Relaxed point defects in MgZn4Se5 (I-4m2)

Each is one defect in a periodic cell, named by the atoms that it adds and removes. Nearby atoms may have rearranged, and its site needn't be the most stable one. Unless it was free, the lattice is the bulk crystal's, which may come from another functional.

Mg in place of one Se atom (Mg10Se44Zn36, charge +3, atomic moments summing to 0.3 μB), relaxed in r2SCAN+rVV10:
90
Lattice="12.067 0 0 0 12.067 0 6.0335 6.0335 14.288" pbc="T T T"
Se 12.067 2.01 1.535
Se 8.101 6.043 1.516
Se 12.05 6.033 1.523
Se 8.099 10.039 1.519
Se 12.05 10.056 1.522
Se 4.042 2.011 1.57
Se 8.038 2.009 1.552
Se 4.01 6.07 1.561
Se 4.014 10.02 1.563
Zn 6.135 5.594 2.716
Zn 6.136 10.495 2.722
Zn 1.993 2.005 2.913
Zn 10.063 2.006 2.921
Zn 6.056 2.013 2.96
Zn 1.891 5.916 2.965
Zn 10.086 5.969 2.968
Zn 10.087 10.122 2.969
Zn 1.893 10.169 2.961
Mg 4.421 8.043 3.239
Se 10.078 3.995 4.349
Se 2.005 8.045 4.312
Se 10.079 8.045 4.289
Se 2.001 3.981 4.36
Se 6.039 3.989 4.424
Se 2 12.101 4.362
Se 6.036 12.105 4.424
Se 10.074 12.091 4.352
Zn 3.974 3.993 5.764
Zn 8.115 3.999 5.764
Zn 12.062 4.004 5.772
Zn 11.969 8.045 5.831
Zn 3.973 12.106 5.766
Zn 8.111 12.099 5.765
Zn 12.06 12.086 5.771
Zn 8.479 8.045 6.047
Zn 3.659 8.044 6.122
Se 12.075 6.028 7.147
Se 12.072 10.063 7.147
Se 4.038 5.986 7.183
Se 8.038 6.009 7.159
Se 4.039 10.106 7.179
Se 8.033 10.083 7.155
Se 4.018 14.083 7.165
Se 8.057 14.082 7.16
Se 12.071 14.078 7.159
Zn 6.043 14.08 8.545
Zn 10.071 6.026 8.578
Zn 14.061 6.026 8.588
Zn 6.05 6.05 8.605
Zn 6.048 10.038 8.608
Zn 10.066 10.072 8.575
Zn 14.061 10.073 8.582
Zn 10.068 14.081 8.555
Zn 14.069 14.082 8.559
Se 10.06 8.048 9.939
Se 14.086 8.05 9.936
Se 6.033 12.072 9.93
Se 10.056 12.073 9.942
Se 14.079 12.074 9.942
Se 6.035 16.086 9.93
Se 10.058 16.087 9.942
Se 14.08 16.087 9.943
Se 6.048 8.043 9.966
Zn 12.074 8.043 11.329
Zn 16.09 8.04 11.34
Zn 12.067 12.041 11.315
Zn 8.04 12.051 11.313
Zn 16.092 12.062 11.323
Zn 8.042 16.1 11.313
Zn 12.068 16.115 11.315
Zn 16.094 16.088 11.324
Zn 8.064 8.041 11.354
Se 8.048 6.021 12.737
Se 12.083 6.034 12.742
Se 16.107 6.027 12.717
Se 8.049 10.063 12.736
Se 12.084 10.054 12.74
Se 16.109 10.055 12.715
Se 8.007 14.076 12.696
Se 12.081 14.078 12.685
Se 16.093 14.076 12.714
Mg 10.048 14.08 14.113
Mg 10.061 6.1 14.226
Mg 14.114 6.058 14.249
Mg 10.062 9.989 14.225
Mg 14.115 10.025 14.247
Mg 14.073 14.075 14.212
Mg 6.033 6.05 14.264
Mg 6.034 10.038 14.263
Mg 6.02 14.078 14.254

Mg in place of one Se atom (Mg10Se44Zn36, charge +1, atomic moments summing to 0.5 μB), relaxed in r2SCAN+rVV10:
90
Lattice="12.067 0 0 0 12.067 0 6.0335 6.0335 14.288" pbc="T T T"
Mg 4.014 3.987 0
Mg 4.024 12.046 0.004
Se 8.178 5.955 1.43
Se 8.05 1.971 1.546
Se 12.073 2.014 1.548
Se 12.074 6.033 1.51
Se 12.053 10.06 1.535
Se 4.023 1.98 1.562
Se 4.024 6.03 1.561
Se 4.027 9.979 1.611
Se 8.047 10.016 1.565
Zn 6.048 2.028 2.937
Zn 10.064 2.006 2.939
Zn 1.95 5.986 2.93
Zn 10.094 5.981 2.919
Zn 2.004 2.009 2.957
Zn 1.923 10.066 2.997
Zn 10.068 10.081 2.955
Zn 6.136 10.188 3.006
Zn 6.401 6.12 3.051
Mg 4.584 7.941 3.322
Se 6.054 4.036 4.322
Se 10.072 4.008 4.345
Se 10.028 8.026 4.3
Se 2.014 4.015 4.356
Se 2.005 8.025 4.365
Se 2.01 12.072 4.365
Se 6.03 12.111 4.402
Se 10.062 12.069 4.354
Zn 8.047 3.977 5.712
Zn 4.046 4.072 5.73
Zn 12.071 4.005 5.757
Zn 12.011 8.026 5.761
Zn 3.997 12.106 5.786
Zn 8.071 12.093 5.757
Zn 12.066 12.064 5.763
Zn 8.21 8.025 5.862
Zn 4.202 8.223 5.863
Se 8.005 6.003 7.114
Se 12.052 6.026 7.138
Se 4.023 6.102 7.107
Se 12.037 10.04 7.137
Se 8 10.054 7.124
Se 4.019 14.134 7.14
Se 8.049 14.08 7.16
Se 12.072 14.07 7.152
Se 3.978 10.162 7.256
Zn 5.994 6.038 8.536
Zn 10.036 6.026 8.53
Zn 14.08 6.049 8.521
Zn 10.031 10.052 8.545
Zn 6.025 14.085 8.539
Zn 10.064 14.08 8.546
Zn 6.016 10.07 8.59
Zn 14.006 10.071 8.598
Zn 14.08 14.092 8.55
Se 6.036 8.037 9.936
Se 10.042 8.032 9.928
Se 14.06 8.037 9.939
Se 6.037 12.087 9.947
Se 10.046 12.064 9.932
Se 6.03 16.101 9.925
Se 10.052 16.094 9.931
Se 14.072 16.11 9.926
Se 14.054 12.093 9.959
Zn 8.044 8.038 11.342
Zn 12.049 8.03 11.333
Zn 16.085 8.023 11.317
Zn 8.044 12.065 11.333
Zn 12.049 12.064 11.342
Zn 16.082 12.071 11.327
Zn 8.04 16.111 11.316
Zn 12.066 16.098 11.321
Zn 16.085 16.101 11.316
Se 16.086 6.027 12.737
Se 12.046 10.043 12.734
Se 16.105 10.039 12.692
Se 8.049 10.053 12.734
Se 8.008 14.095 12.708
Se 12.055 14.085 12.729
Se 16.072 14.095 12.714
Se 8.052 6.027 12.752
Se 12.057 6.021 12.75
Mg 14.094 9.963 14.221
Mg 10.017 14.03 14.206
Mg 18.095 6.048 14.278
Mg 6.026 10.042 14.264
Mg 14.07 14.048 14.264
Mg 18.072 14.085 14.263
Mg 14.079 18.07 14.281

Mg in place of one Se atom (Mg10Se44Zn36, charge -1, atomic moments summing to 0.5 μB), loosely relaxed in r2SCAN+rVV10:
90
Lattice="12.067 0 0 0 12.067 0 6.0335 6.0335 14.288" pbc="T T T"
Mg 3.989 8.048 0.018
Mg 4.036 4.071 0.078
Mg 4.035 12.022 0.079
Se 8.249 6.005 1.44
Se 8.269 10.093 1.422
Se 8.047 2.014 1.54
Se 12.172 6.033 1.523
Se 12.174 10.056 1.521
Se 4.018 2.013 1.569
Se 12.063 2.009 1.552
Se 4.165 6.105 1.686
Se 4.159 9.989 1.682
Zn 2.003 2.012 2.971
Zn 6.051 2.01 2.972
Zn 10.052 2.011 2.969
Zn 2.041 6.037 2.982
Zn 10.194 6.102 2.967
Zn 10.2 9.989 2.966
Zn 2.04 10.056 2.98
Zn 6.644 6.229 3.258
Zn 6.709 9.833 3.267
Mg 4.641 8.063 3.457
Se 6.053 4.028 4.338
Se 10.055 4.037 4.332
Se 6.055 12.051 4.324
Se 10.056 12.054 4.333
Se 2.028 4.022 4.368
Se 2.128 8.045 4.429
Se 9.995 8.046 4.361
Se 2.027 12.071 4.368
Zn 6.661 8.049 5.164
Zn 12.052 4.027 5.732
Zn 11.99 8.049 5.693
Zn 12.053 12.066 5.734
Zn 4.056 4.053 5.767
Zn 8.037 4.053 5.776
Zn 4.062 12.036 5.76
Zn 8.03 12.04 5.772
Zn 4.406 8.032 6.115
Se 7.91 6.177 6.945
Se 7.909 9.918 6.951
Se 12.012 6.042 7.123
Se 12.01 10.052 7.126
Se 4.034 14.076 7.137
Se 8.061 14.079 7.134
Se 12.067 14.08 7.138
Se 3.917 5.947 7.3
Se 3.923 10.134 7.286
Zn 9.897 6.091 8.393
Zn 9.896 10.001 8.398
Zn 6.058 6.007 8.503
Zn 6.054 10.09 8.504
Zn 6.052 14.076 8.527
Zn 10.05 14.079 8.543
Zn 14.083 14.075 8.528
Zn 13.952 6.006 8.609
Zn 13.962 10.077 8.596
Se 6.05 8.048 9.909
Se 10.004 8.044 9.897
Se 10.018 12.018 9.875
Se 6.04 12.074 9.942
Se 6.043 16.082 9.938
Se 10.016 16.14 9.874
Se 14.021 8.045 9.968
Se 14.031 12.092 9.975
Se 14.03 16.054 9.981
Zn 8.037 8.041 11.341
Zn 11.992 8.04 11.331
Zn 16.105 8.051 11.269
Zn 8.049 12.054 11.324
Zn 12 12.067 11.325
Zn 16.084 12.055 11.315
Zn 8.049 16.099 11.325
Zn 11.997 16.082 11.326
Zn 16.088 16.098 11.316
Se 12.029 6.025 12.748
Se 16.109 6.058 12.697
Se 16.109 10.037 12.705
Se 12.032 10.06 12.748
Se 8.057 14.076 12.719
Se 12.023 14.075 12.745
Se 16.112 14.076 12.701
Se 8.078 6.025 12.767
Se 8.078 10.061 12.766
Mg 14.091 6.08 14.236
Mg 14.091 10.021 14.242
Mg 14.095 14.078 14.245
Mg 6.035 6.042 14.278
Mg 6.038 10.046 14.281
Mg 6.043 14.078 14.268

Mg in place of one Se atom (Mg10Se44Zn36, charge -3, atomic moments summing to 0.5 μB), loosely relaxed in r2SCAN+rVV10:
90
Lattice="12.067 0 0 0 12.067 0 6.0335 6.0335 14.288" pbc="T T T"
Mg 4.001 0.006 0.003
Mg 4.001 4.026 0.005
Mg 12.091 3.999 0.062
Mg 0.042 12.079 0.05
Se 8.014 2.013 1.539
Se 4.004 6.059 1.528
Se 7.987 6.067 1.491
Se 7.983 10.023 1.49
Se 3.988 10.054 1.544
Se 4.005 2.016 1.551
Se 12.072 2.003 1.611
Se 12.058 6.048 1.555
Se 12.053 10.04 1.557
Zn 6.006 6.036 2.944
Zn 9.995 6.062 2.907
Zn 9.991 10.036 2.908
Zn 6.003 10.05 2.942
Zn 2.038 2.023 3.008
Zn 6.014 2.012 2.962
Zn 10.02 2.015 2.996
Zn 2.009 6.024 2.973
Zn 1.986 10.091 2.99
Se 5.991 4.032 4.337
Se 9.937 4.084 4.27
Se 10.038 8.049 4.329
Se 9.931 12.013 4.269
Se 5.993 12.056 4.333
Se 1.935 4.034 4.407
Se 6.025 8.045 4.351
Se 2.01 8.055 4.351
Se 1.921 12.096 4.431
Zn 3.993 3.993 5.742
Zn 4.002 12.095 5.737
Zn 7.994 3.939 5.765
Zn 4.012 8.042 5.77
Zn 8.047 8.041 5.769
Zn 12.054 8.047 5.754
Zn 7.99 12.141 5.766
Zn 11.609 3.875 6.132
Zn 11.376 12.223 6.312
Mg 13.383 14.006 6.274
Se 8.053 6.019 7.136
Se 8.051 10.059 7.142
Se 4.011 6.028 7.156
Se 12.056 6.107 7.161
Se 12.048 9.974 7.184
Se 4.011 10.061 7.155
Se 3.925 14.077 7.182
Se 8.144 14.076 7.188
Zn 11.276 14.145 7.751
Zn 6.084 14.079 8.433
Zn 6.047 6.022 8.531
Zn 6.044 10.067 8.539
Zn 10.074 5.988 8.592
Zn 14.046 6.011 8.563
Zn 10.064 10.066 8.628
Zn 14.049 10.077 8.572
Zn 13.404 14.07 8.916
Se 10.078 12.141 9.847
Se 10.128 15.956 9.782
Se 6.022 8.041 9.944
Se 6.065 12.077 9.929
Se 6.072 16.079 9.924
Se 10.017 8.017 9.979
Se 14.088 8.04 9.968
Se 14.151 11.981 10.079
Se 14.159 16.166 10.064
Zn 8.183 16.073 11.212
Zn 12.05 8.04 11.336
Zn 8.148 12.046 11.267
Zn 12.005 12.014 11.274
Zn 12.021 16.147 11.264
Zn 8.022 8.032 11.374
Zn 16.093 8.04 11.363
Zn 16.175 12.03 11.378
Zn 16.178 16.122 11.375
Se 8.04 5.995 12.733
Se 8.057 14.078 12.698
Se 12.042 14.086 12.664
Se 12.046 6.044 12.76
Se 16.131 6.058 12.809
Se 12.042 10.037 12.76
Se 16.123 10.025 12.807
Se 8.025 10.053 12.758
Se 16.125 14.078 12.754
Mg 10.064 14.096 14.239
Mg 14.037 14.079 14.192
Mg 14.067 6.037 14.282
Mg 14.06 10.054 14.281
Mg 6.079 14.078 14.273

Zn in place of one Se atom (Mg9Se44Zn37, charge +2), relaxed in r2SCAN+rVV10:
90
Lattice="12.067 0 0 0 12.067 0 6.0335 6.0335 14.288" pbc="T T T"
Mg 8.044 -0.001 -0.001
Mg 0.001 8.043 -0.001
Mg 4.013 8.043 0.015
Mg 8.053 8.044 0.017
Se 4.03 2.01 1.548
Se 8.045 2.01 1.548
Se 12.069 2.009 1.527
Se 12.073 6.028 1.548
Se 12.071 10.059 1.548
Se 4.031 6.026 1.553
Se 8.046 6.027 1.554
Se 4.031 10.059 1.551
Se 8.042 10.061 1.553
Zn 2.005 2.006 2.896
Zn 6.038 2.007 2.941
Zn 10.067 2.004 2.898
Zn 2.022 6.058 2.921
Zn 10.059 6.06 2.918
Zn 2.021 10.033 2.917
Zn 10.055 10.034 2.916
Zn 6.039 6.034 2.951
Zn 6.036 10.049 2.95
Se 2.033 4.005 4.336
Se 6.033 4.016 4.343
Se 10.034 4.007 4.332
Se 6.03 8.042 4.341
Se 2.036 12.078 4.337
Se 6.035 12.068 4.342
Se 10.033 12.078 4.337
Se 2.007 8.046 4.351
Se 10.057 8.047 4.35
Zn 12.065 4.355 5.514
Zn 12.068 11.729 5.511
Zn 4.045 4.062 5.746
Zn 8.023 4.062 5.743
Zn 4.027 8.043 5.73
Zn 8.033 8.043 5.724
Zn 12.064 8.041 5.727
Zn 4.048 12.024 5.745
Zn 8.021 12.025 5.744
Se 4.035 6.043 7.143
Se 8.033 6.044 7.14
Se 4.034 10.044 7.142
Se 8.033 10.044 7.139
Se 4.039 14.077 7.1
Se 8.029 14.078 7.1
Zn 12.041 14.065 7.142
Se 12.069 6.046 7.186
Se 12.069 10.038 7.182
Zn 10.014 6.057 8.537
Zn 14.123 6.056 8.541
Zn 10.015 10.035 8.532
Zn 14.12 10.03 8.539
Zn 6.034 6.042 8.558
Zn 6.035 10.051 8.556
Zn 6.035 14.08 8.558
Zn 9.721 14.082 8.773
Zn 14.419 14.08 8.776
Se 6.036 8.047 9.942
Se 10.061 8.047 9.937
Se 14.079 8.043 9.942
Se 10.079 12.045 9.945
Se 14.068 12.043 9.945
Se 6.034 12.07 9.935
Se 6.032 16.087 9.936
Se 14.066 16.112 9.949
Se 10.071 16.115 9.951
Zn 8.044 8.04 11.331
Zn 12.07 8.041 11.339
Zn 16.097 8.041 11.335
Zn 8.029 12.057 11.359
Zn 12.076 12.073 11.388
Zn 16.112 12.058 11.369
Zn 8.021 16.089 11.366
Zn 12.072 16.08 11.387
Zn 16.112 16.091 11.371
Se 8.05 6.035 12.731
Se 12.067 6.036 12.737
Se 16.083 6.036 12.733
Se 8.053 10.048 12.729
Se 12.07 10.048 12.736
Se 16.086 10.047 12.732
Se 8.048 14.072 12.735
Se 16.086 14.075 12.739
Se 12.068 14.077 12.757
Mg 10.055 6.032 14.286
Mg 6.037 10.063 14.268
Mg 10.057 10.055 14.285
Mg 14.081 10.056 14.286
Mg 6.034 18.09 14.269

Zn in place of one Se atom (Mg9Se44Zn37, charge +4), relaxed in r2SCAN+rVV10:
90
Lattice="12.067 0 0 0 12.067 0 6.0335 6.0335 14.288" pbc="T T T"
Mg 4.041 0.001 0.001
Mg 4.039 4.015 -0.001
Mg 4.035 8.041 0.003
Se 8.012 2.016 1.538
Se 12.136 2.012 1.491
Se 4.057 6.029 1.537
Se 8.032 6.033 1.541
Se 4.061 10.053 1.537
Se 8.04 10.065 1.546
Se 4.041 2.008 1.557
Se 12.109 6.036 1.556
Se 12.118 10.058 1.558
Zn 10.096 2.017 2.671
Zn 10.059 6.316 2.741
Zn 10.069 9.788 2.744
Zn 2.031 2.001 2.902
Zn 2.082 6.067 2.919
Zn 6.03 6.063 2.947
Zn 2.088 10.022 2.923
Zn 6.035 10.032 2.947
Zn 6.021 2.009 2.95
Se 2.071 4.007 4.316
Se 6.009 4.027 4.328
Se 10.051 4.038 4.324
Se 6.033 8.047 4.349
Se 2.082 12.073 4.324
Se 6.02 12.063 4.332
Se 10.066 12.076 4.341
Se 2.037 8.043 4.354
Se 10.089 8.05 4.415
Zn 12.148 4.553 5.421
Zn 12.166 11.529 5.436
Zn 9.744 14.098 5.531
Zn 8.01 8.052 5.727
Zn 4.04 4.078 5.774
Zn 7.889 4.217 5.773
Zn 4.04 8.038 5.751
Zn 12.143 8.033 5.783
Zn 7.906 11.884 5.773
Zn 4.056 11.996 5.777
Se 4.023 14.073 7.102
Se 4.04 6.045 7.157
Se 12.082 6.05 7.222
Se 8.043 6.098 7.194
Se 4.046 10.032 7.159
Se 8.045 10.002 7.197
Se 12.086 10.019 7.222
Se 8.018 14.084 7.159
Zn 6.013 6.058 8.583
Zn 10.032 6.071 8.575
Zn 14.148 6.058 8.575
Zn 6.017 10.026 8.587
Zn 10.036 10.012 8.577
Zn 14.154 10.015 8.575
Zn 5.81 14.084 8.735
Zn 14.516 14.074 8.889
Zn 9.621 14.079 8.991
Se 6.047 8.041 9.975
Se 10.075 8.041 9.974
Se 14.09 8.038 9.97
Se 6.059 12.048 9.963
Se 10.101 12.017 9.97
Se 14.078 12.027 9.961
Se 6.058 16.113 9.969
Se 10.094 16.139 9.975
Se 14.079 16.12 9.966
Zn 8.057 8.045 11.362
Zn 12.088 8.041 11.367
Zn 16.104 8.044 11.355
Zn 8.067 12.046 11.386
Zn 12.1 12.075 11.41
Zn 16.109 12.052 11.381
Zn 8.062 16.115 11.395
Zn 12.097 16.079 11.408
Zn 16.109 16.106 11.388
Se 12.076 6.033 12.742
Se 16.095 6.042 12.748
Se 8.067 10.051 12.747
Se 12.075 10.051 12.741
Se 16.096 10.051 12.745
Se 8.08 14.078 12.722
Se 12.075 14.078 12.749
Se 16.111 14.078 12.745
Se 8.067 6.044 12.752
Mg 14.083 6.037 14.265
Mg 6.046 10.081 14.25
Mg 14.084 10.06 14.262
Mg 6.078 14.081 14.262
Mg 14.085 14.083 14.267
Mg 6.045 18.079 14.251

Zn in place of one Se atom (Mg9Se44Zn37, charge -2), relaxed in r2SCAN+rVV10:
90
Lattice="12.067 0 0 0 12.067 0 6.0335 6.0335 14.288" pbc="T T T"
Mg 0.009 8.033 0.01
Mg 12.032 12.049 0.005
Mg 4.032 4.217 0.136
Mg 4.01 8.066 0.122
Se 8.269 6.008 1.425
Se 8.089 10.149 1.395
Se 3.835 10.233 1.379
Se 8.016 2.035 1.533
Se 12.039 2.008 1.542
Se 3.987 2.108 1.545
Se 12.236 6.022 1.553
Se 12.034 10.041 1.555
Se 4.287 6.159 1.761
Zn 5.945 9.962 2.686
Zn 10.208 6.063 2.919
Zn 9.992 10.021 2.92
Zn 1.988 2.038 2.964
Zn 10.021 2.008 2.952
Zn 6.001 2.055 2.983
Zn 2.187 6.114 2.994
Zn 1.994 10.039 2.974
Zn 6.731 6.298 3.323
Se 5.972 12.064 4.237
Se 10.054 4.027 4.34
Se 10.018 8.027 4.342
Zn 5.751 8.315 4.25
Se 10.011 12.047 4.324
Se 1.974 12.089 4.343
Se 2.024 4.05 4.362
Se 6.057 4.054 4.354
Se 2.035 8.084 4.432
Zn 7.729 7.442 5.368
Zn 12.063 4.033 5.737
Zn 12.039 8.057 5.688
Zn 7.94 11.922 5.671
Zn 4.025 12.066 5.706
Zn 12.024 12.067 5.721
Zn 8.026 3.894 5.769
Zn 4.05 4.064 5.762
Zn 4.182 8.092 5.911
Se 7.929 9.826 6.93
Se 12.034 6.041 7.146
Se 11.995 10.064 7.13
Se 8.029 13.932 7.124
Se 4.007 14.086 7.132
Se 12.045 14.08 7.139
Se 8.047 5.865 7.221
Se 3.948 6.002 7.247
Se 3.892 10.16 7.235
Zn 9.889 10.006 8.391
Zn 6.017 10.061 8.416
Zn 6.002 5.988 8.545
Zn 6.02 14.049 8.523
Zn 10.024 14.031 8.534
Zn 14.065 14.078 8.532
Zn 10.053 5.993 8.572
Zn 14.011 6.002 8.587
Zn 13.967 10.111 8.581
Se 10.005 8.05 9.904
Se 6.022 8.065 9.869
Se 14.024 8.063 9.939
Se 6.033 12.032 9.917
Se 10.016 11.997 9.896
Se 14.018 12.107 9.991
Se 6.032 16.04 9.953
Se 10.048 16.035 9.96
Se 14.029 16.057 9.985
Zn 7.998 8.084 11.304
Zn 12.003 8.082 11.314
Zn 16.093 8.054 11.257
Zn 8.03 12.057 11.33
Zn 16.085 12.051 11.311
Zn 16.081 16.068 11.326
Zn 11.997 12.069 11.359
Zn 8.038 16.062 11.359
Zn 12.029 16.052 11.39
Se 7.964 6.068 12.673
Se 12.02 6.066 12.704
Se 16.094 6.056 12.672
Se 16.112 10.032 12.701
Se 16.112 14.059 12.718
Se 8.085 10.068 12.769
Se 12.018 10.064 12.764
Se 8.069 14.048 12.757
Se 12.025 14.058 12.792
Mg 14.075 6.114 14.204
Mg 9.972 6.201 14.202
Mg 14.087 10.036 14.235
Mg 6.043 10.059 14.283
Mg 14.095 14.103 14.275

Zn in place of one Se atom (Mg9Se44Zn37, charge -4), loosely relaxed in r2SCAN+rVV10:
90
Lattice="12.067 0 0 0 12.067 0 6.0335 6.0335 14.288" pbc="T T T"
Mg 8.048 0.027 0.013
Mg 8.044 3.985 0.02
Mg 12.052 3.996 0.074
Mg 12.054 12.089 0.073
Se 4.051 2.01 1.548
Se 4.041 6.07 1.482
Se 7.979 6.07 1.455
Se 12.047 6.066 1.525
Se 4.039 10.029 1.489
Se 7.974 10.02 1.461
Se 12.042 10.029 1.533
Se 8.094 2.004 1.596
Se 12.078 2.01 1.629
Zn 6.027 6.019 2.94
Zn 9.966 6.024 2.906
Zn 2.023 6.07 2.9
Zn 2.021 10.068 2.908
Zn 6.022 10.063 2.947
Zn 9.96 10.083 2.911
Zn 2.047 2.013 3.026
Zn 6.062 2.012 2.974
Zn 10.087 2.018 3.141
Se 2.107 4.102 4.272
Se 10.1 4.124 4.347
Se 6.03 8.039 4.339
Se 2.021 8.062 4.318
Se 10.022 8.052 4.3
Se 2.063 12.017 4.304
Se 6.075 4.032 4.357
Se 10.102 11.98 4.356
Se 6.063 12.057 4.356
Zn 12.046 8.062 5.712
Zn 4.05 3.935 5.759
Zn 8.127 3.933 5.765
Zn 4.015 8.042 5.764
Zn 8.055 8.035 5.761
Zn 8.118 12.144 5.762
Zn 4.03 12.152 5.757
Zn 12.548 3.863 6.184
Zn 12.421 12.266 6.192
Zn 10.978 14.157 6.327
Se 4.016 6.023 7.136
Se 8.05 6.019 7.144
Se 12.094 6.128 7.149
Se 4.011 10.063 7.135
Se 8.044 10.054 7.144
Se 12.077 9.987 7.162
Se 3.833 14.078 7.188
Se 8.034 14.069 7.243
Zn 13.008 14.1 7.802
Zn 5.913 14.077 8.375
Zn 6.03 6.013 8.531
Zn 10.091 5.988 8.529
Zn 6.023 10.069 8.535
Zn 10.075 10.055 8.545
Zn 14.064 6.005 8.599
Zn 14.06 10.08 8.597
Zn 10.662 14.021 8.683
Se 6.042 8.04 9.947
Se 10.041 8.021 9.95
Se 5.99 12.071 9.93
Se 14.071 12.12 9.87
Se 14.069 16.027 9.867
Se 5.999 16.08 9.929
Se 14.113 8.041 9.978
Se 10.001 11.987 10.019
Se 10.007 16.121 9.996
Zn 12.104 16.149 11.242
Zn 12.071 8.039 11.324
Zn 7.981 12.034 11.33
Zn 12.112 12.01 11.251
Zn 16 12.021 11.277
Zn 8.003 16.123 11.321
Zn 16.004 16.118 11.272
Zn 8.048 8.037 11.36
Zn 16.109 8.04 11.374
Se 12.038 14.083 12.627
Se 8.009 14.078 12.718
Se 16.075 14.072 12.693
Se 8.012 6.048 12.795
Se 12.078 6.048 12.752
Se 16.108 6.033 12.778
Se 8.008 10.032 12.793
Se 12.078 10.033 12.754
Se 16.103 10.044 12.784
Mg 10.071 14.085 14.19
Mg 14.024 14.081 14.163
Mg 18.062 14.085 14.247
Mg 10.064 6.041 14.282
Mg 10.061 10.049 14.284

Zn in place of one Se atom (Mg9Se44Zn37, charge +3, atomic moments summing to 0.5 μB), relaxed in r2SCAN+rVV10:
90
Lattice="12.067 0 0 0 12.067 0 6.0335 6.0335 14.288" pbc="T T T"
Mg 4.02 8.042 0.012
Mg 8.06 8.046 0.012
Se 4.018 2.011 1.538
Se 8.007 2.013 1.527
Se 12.089 2.012 1.515
Se 4.021 6.026 1.55
Se 4.027 10.059 1.547
Se 8.038 6.02 1.563
Se 12.09 6.026 1.561
Se 8.046 10.072 1.565
Se 12.094 10.066 1.559
Zn 10.054 2.009 2.775
Zn 10.063 6.183 2.848
Zn 2.013 2.006 2.901
Zn 6.008 2.008 2.933
Zn 6.013 6.054 2.945
Zn 10.072 9.924 2.852
Zn 2.044 10.037 2.945
Zn 6.02 10.039 2.942
Zn 2.038 6.048 2.951
Se 2.033 3.992 4.345
Se 5.992 4.023 4.32
Se 10.011 3.988 4.335
Se 6.028 8.047 4.345
Se 2.038 12.088 4.345
Se 5.998 12.065 4.325
Se 2.017 8.044 4.361
Se 10.073 8.051 4.397
Se 10.024 12.117 4.356
Zn 12.094 4.386 5.524
Zn 12.105 11.689 5.528
Zn 7.924 4.13 5.733
Zn 4.03 8.042 5.743
Zn 8.014 8.043 5.734
Zn 7.931 11.959 5.739
Zn 4.03 4.071 5.767
Zn 12.106 8.033 5.768
Zn 4.034 12.011 5.768
Zn 10.421 14.1 6.008
Se 4.066 14.075 7.099
Se 8.024 14.08 7.077
Se 4.036 6.047 7.153
Se 12.071 6.042 7.206
Se 8.032 6.056 7.16
Se 4.036 10.039 7.153
Se 8.033 10.031 7.16
Se 12.071 10.031 7.203
Zn 6.023 6.049 8.574
Zn 10.022 6.061 8.557
Zn 14.132 6.055 8.56
Zn 6.024 10.042 8.572
Zn 10.022 10.029 8.553
Zn 14.131 10.031 8.556
Zn 5.965 14.074 8.641
Zn 9.777 14.086 8.776
Zn 14.542 14.079 8.86
Se 10.061 8.046 9.947
Se 14.079 8.045 9.948
Se 10.091 12.05 9.934
Se 10.09 16.113 9.943
Se 6.039 8.046 9.953
Se 14.079 12.042 9.953
Se 6.057 12.058 9.954
Se 6.056 16.095 9.951
Se 14.08 16.114 9.957
Zn 8.048 8.044 11.34
Zn 12.073 8.043 11.342
Zn 16.095 8.045 11.333
Zn 8.063 12.063 11.368
Zn 12.083 12.081 11.386
Zn 16.111 12.057 11.373
Zn 8.059 16.092 11.37
Zn 12.086 16.074 11.387
Zn 16.114 16.101 11.374
Se 8.062 6.036 12.728
Se 12.068 6.033 12.729
Se 16.095 6.042 12.735
Se 16.097 10.049 12.735
Se 8.063 10.053 12.727
Se 12.067 10.055 12.727
Se 8.061 14.077 12.734
Se 16.099 14.079 12.744
Se 12.076 14.078 12.761
Mg 6.047 6.022 14.256
Mg 10.062 6.031 14.28
Mg 14.08 6.03 14.264
Mg 6.048 10.07 14.256
Mg 10.062 10.057 14.279
Mg 14.08 10.063 14.261
Mg 6.053 14.079 14.283
